Relaxed structures: GaAs0.5625Sb0.4375/AlAs on GaAs0.5625Sb0.4375(001)

Each layer is strained to the substrate's lattice, and an alloy is one quasirandom cell.

A superlattice of the two layers (Al24As39Ga24Sb9), relaxed in r2SCAN:
96
Lattice="8.2746 0 0 0 8.2746 0 0 0 33.9867" pbc="T T T"
Ga 0.073 0.025 0.722
Ga 4.14 4.138 0.832
Ga 8.272 4.113 0.804
Ga 4.055 8.272 0.758
As 2.049 0.014 2.179
Sb 6.219 0.004 2.236
As 2.055 4.124 2.187
As 6.223 4.115 2.236
Ga 2.005 6.204 3.534
Ga 2.063 2.073 3.596
Ga 6.209 2.147 3.739
Ga 6.305 6.104 3.683
As 0.051 2.084 5.054
As 4.083 2.087 5.059
As 0.07 6.188 5.056
Sb 4.101 6.192 5.106
Ga 0.086 0.005 6.434
Ga 4.037 0.121 6.544
Ga 0.106 4.132 6.454
Ga 4.023 4.021 6.567
As 2.029 0.036 7.97
Sb 6.233 0.042 7.988
As 2.029 4.1 7.976
Sb 6.235 4.099 7.99
Ga 2.062 6.192 9.311
Ga 1.974 2.083 9.422
Ga 6.201 6.209 9.509
Ga 6.327 2.068 9.625
As 0.073 2.09 10.999
Sb 4.093 2.08 11.004
Sb 0.055 6.195 10.991
Sb 4.073 6.187 11.001
Ga 0.116 0.111 12.439
Ga 0.036 4.037 12.519
Ga 4.006 -0.001 12.557
Ga 4.117 4.129 12.628
Sb 6.238 0.022 13.931
As 6.249 4.091 13.946
As 2.02 0.033 13.992
As 2.036 4.105 13.988
Ga 1.958 6.2 15.323
Ga 2.059 2.076 15.43
Ga 6.329 6.105 15.36
Ga 6.212 2.143 15.471
As 4.127 2.09 16.84
As 0.014 6.186 16.844
Sb 4.134 6.191 16.789
As 0.009 2.085 16.85
Al 8.271 0.005 18.207
Al 0.018 4.131 18.242
Al 4.142 0.093 18.275
Al 4.12 4.051 18.312
As 2.052 0.015 19.62
As 6.224 0.016 19.625
As 6.223 4.124 19.632
As 2.05 4.122 19.664
Al 2.048 2.06 21.031
Al 6.227 2.069 21.022
Al 2.068 6.215 21.002
Al 6.206 6.208 20.993
As 4.139 2.066 22.379
As 8.273 2.066 22.416
As 4.139 6.209 22.374
As 8.272 6.21 22.378
Al 4.138 0 23.758
Al 0 4.146 23.767
Al 4.137 4.139 23.754
Al 8.272 8.268 23.771
As 2.071 4.141 25.138
As 6.203 4.141 25.137
As 2.071 8.273 25.138
As 6.203 8.273 25.137
Al 2.068 2.069 26.513
Al 6.204 2.067 26.51
Al 2.07 6.208 26.516
Al 6.204 6.209 26.514
As 4.138 2.066 27.888
As 8.271 2.066 27.888
As 4.139 6.211 27.887
As 8.272 6.21 27.889
Al 0 0.001 29.274
Al 4.143 4.141 29.253
Al 8.267 4.138 29.258
Al 4.136 8.273 29.269
As 2.071 4.141 30.609
As 6.202 4.141 30.643
As 2.071 8.272 30.653
As 6.202 8.272 30.65
Al 2.08 2.092 31.994
Al 6.195 2.071 32.016
Al 2.066 6.182 32.009
Al 6.205 6.204 32.03
As 0.011 2.09 33.347
As 4.127 2.086 33.392
As 0.009 6.187 33.389
As 4.125 6.187 33.392
